Relaxed surfaces of Hf3Ru3GeAs2 (P-62m)

Miller indices refer to the conventional cell with roughly a = 6.6 Å, c = 3.9 Å. A slab's termination, or an adsorbate's site, needn't be the most stable one. Unless it was free, the lattice is the bulk crystal's, which may come from another functional.

A (11-21) slab (8 As, 4 Ge, 12 Hf and 12 Ru atoms), relaxed in r2SCAN with the first 18 atoms held:
36
Lattice="7.628 0 0 -0.8635 7.5789 0 0 0 23.7916" pbc="T T F"
As 2.951 0.457 10.006
As 0.12 2.983 10.006
Hf 5.572 1.298 10.203
Hf 0.659 5.683 10.203
Ru 5.613 4.189 10.621
Ru 3.527 6.051 10.621
Hf 2.741 3.071 10.865
Ru 0.815 0.914 11.28
Ge 5.901 6.612 11.258
As 4.918 2.661 12.511
As 2.087 5.187 12.511
Hf 3.489 0.308 12.708
Hf -0.089 3.501 12.708
Ru 6.357 0.676 13.127
Ru -0.048 6.393 13.127
Hf 4.708 5.275 13.37
Ge 1.104 1.236 13.764
Ru 2.782 3.117 13.786
As 5.951 1 7.366
As 0.32 6.026 7.366
Hf 6.582 3.69 7.846
Hf 2.921 6.958 7.846
Hf 0.982 1.1 8.314
Ru 3.835 2.158 8.4
Ru 1.711 4.054 8.4
Ge 4.109 4.603 8.47
Ru 5.771 6.466 8.825
Hf 5.223 2.379 15.184
Hf 1.773 5.459 15.184
As 6.774 4.752 15.34
As 3.955 7.269 15.34
Ru 2.574 0.683 15.462
Ru 0.387 2.635 15.462
Hf 6.621 7.418 15.668
Ru 4.289 4.805 15.857
Ge 2.661 2.981 16.413

A (11-21) slab (8 As, 4 Ge, 12 Hf and 12 Ru atoms), relaxed in r2SCAN with the first 18 atoms held:
36
Lattice="7.628 0 0 -0.8635 7.5789 0 0 0 23.7916" pbc="T T F"
Ge 2.661 2.981 6.128
Ru 4.289 4.805 6.685
Hf 6.621 7.418 6.874
Ru 2.574 0.683 7.08
Ru 0.387 2.635 7.08
As 6.774 4.752 7.201
As 3.955 7.269 7.201
Hf 5.223 2.379 7.358
Hf 1.773 5.459 7.358
Ge 1.104 1.236 8.777
Ru 2.782 3.117 8.756
Hf 4.708 5.275 9.171
Ru 6.357 0.676 9.415
Ru -0.048 6.393 9.415
Hf 3.489 0.308 9.833
Hf -0.089 3.501 9.833
As 4.918 2.661 10.03
As 2.087 5.187 10.03
Ru 0.754 0.844 11.302
Ge 5.828 6.53 11.258
Hf 2.861 3.206 11.79
Ru 5.56 4.15 12.12
Ru 3.494 5.994 12.12
As 2.98 0.533 12.418
Hf 5.665 1.274 12.362
As 0.192 3.021 12.418
Hf 0.625 5.773 12.362
Ru 5.808 6.507 13.737
Ru 3.867 2.198 14.129
Ru 1.746 4.091 14.129
Hf 1.03 1.154 14.196
Ge 4.149 4.648 14.301
Hf 6.669 3.697 14.663
Hf 2.918 7.045 14.663
As 6.003 1.043 15.168
As 0.357 6.082 15.168

A (11-21) slab with O added as an adsorbate (8 As, 4 Ge, 12 Hf, 1 O and 12 Ru atoms), relaxed in r2SCAN with the first 18 atoms held:
37
Lattice="7.628 0 0 -0.8635 7.5789 0 0 0 23.7916" pbc="T T F"
As 5.951 1 6.116
As 0.32 6.026 6.116
Hf 6.582 3.69 6.596
Hf 2.921 6.958 6.596
Hf 0.982 1.1 7.064
Ru 3.835 2.158 7.15
Ru 1.711 4.054 7.15
Ge 4.109 4.603 7.22
Ru 5.771 6.466 7.575
As 2.951 0.457 8.756
As 0.12 2.983 8.756
Hf 5.572 1.298 8.953
Hf 0.659 5.683 8.953
Ru 5.613 4.189 9.371
Ru 3.527 6.051 9.371
Hf 2.741 3.071 9.615
Ru 0.815 0.914 10.03
Ge 5.901 6.612 10.008
As 2.113 5.213 11.241
As 4.946 2.67 11.294
Hf 3.548 0.3 11.523
Hf -0.103 3.674 11.544
Ru 6.344 0.647 11.971
Ru -0.037 6.426 11.973
Hf 4.749 5.3 12.157
Ge 1.147 1.393 12.31
Ru 2.837 3.215 12.572
Hf 1.809 5.447 13.936
As 3.939 7.242 13.979
Ru 2.567 0.751 14.096
Hf 5.36 2.39 14.065
As 6.805 4.89 14.123
Ru 0.561 2.817 14.161
Hf 7.536 0.04 14.463
Ru 4.339 4.829 14.668
Ge 2.806 2.986 15.17
O 6.766 1.684 15.34

A (11-21) slab with O added as an adsorbate (8 As, 4 Ge, 12 Hf, 1 O and 12 Ru atoms), relaxed in r2SCAN with the first 18 atoms held:
37
Lattice="7.628 0 0 -0.8635 7.5789 0 0 0 23.7916" pbc="T T F"
Ge 2.661 2.981 6.128
Ru 4.289 4.805 6.685
Hf 6.621 7.418 6.874
Ru 2.574 0.683 7.08
Ru 0.387 2.635 7.08
As 6.774 4.752 7.201
As 3.955 7.269 7.201
Hf 5.223 2.379 7.358
Hf 1.773 5.459 7.358
Ge 1.104 1.236 8.777
Ru 2.782 3.117 8.756
Hf 4.708 5.275 9.171
Ru 6.357 0.676 9.415
Ru -0.048 6.393 9.415
Hf 3.489 0.308 9.833
Hf -0.089 3.501 9.833
As 4.918 2.661 10.03
As 2.087 5.187 10.03
Ge 5.867 6.526 11.247
Ru 0.774 0.865 11.305
Hf 2.889 3.23 11.797
Ru 3.516 6.032 12.039
Ru 5.546 4.135 12.137
Hf 5.684 1.277 12.342
As 2.999 0.547 12.441
As 0.223 3.032 12.431
Hf 0.651 5.798 12.372
Ru 5.831 6.556 13.693
Ru 4.013 2.385 14.129
Ru 1.765 4.183 14.12
Hf 1.132 1.244 14.325
Ge 4.141 4.809 14.269
Hf 6.611 3.728 14.635
Hf 2.858 7.183 14.783
As 6.096 1.053 15.148
As 0.312 6.036 15.181
O 2.794 1.25 15.493

A (11-21) slab (8 As, 4 Ge, 12 Hf and 12 Ru atoms), relaxed in r2SCAN with the first 18 atoms held:
36
Lattice="7.628 0 0 -0.8635 7.5789 0 0 0 23.7916" pbc="T T F"
As 5.951 1 6.116
As 0.32 6.026 6.116
Hf 6.582 3.69 6.596
Hf 2.921 6.958 6.596
Hf 0.982 1.1 7.064
Ru 3.835 2.158 7.15
Ru 1.711 4.054 7.15
Ge 4.109 4.603 7.22
Ru 5.771 6.466 7.575
As 2.951 0.457 8.756
As 0.12 2.983 8.756
Hf 5.572 1.298 8.953
Hf 0.659 5.683 8.953
Ru 5.613 4.189 9.371
Ru 3.527 6.051 9.371
Hf 2.741 3.071 9.615
Ru 0.815 0.914 10.03
Ge 5.901 6.612 10.008
As 4.948 2.714 11.264
As 2.135 5.226 11.264
Hf 3.673 0.302 11.55
Hf -0.119 3.687 11.547
Ru 6.396 0.701 11.997
Ru -0.03 6.436 12
Ge 1.278 1.434 12.243
Hf 4.784 5.363 12.214
Ru 2.91 3.262 12.601
Hf 5.28 2.444 13.949
Hf 1.824 5.523 13.948
Ru 2.576 0.726 14.1
Ru 0.429 2.647 14.099
As 6.829 4.808 14.211
As 3.999 7.334 14.21
Hf 6.723 7.537 14.348
Ru 4.327 4.851 14.709
Ge 2.686 3.012 15.145
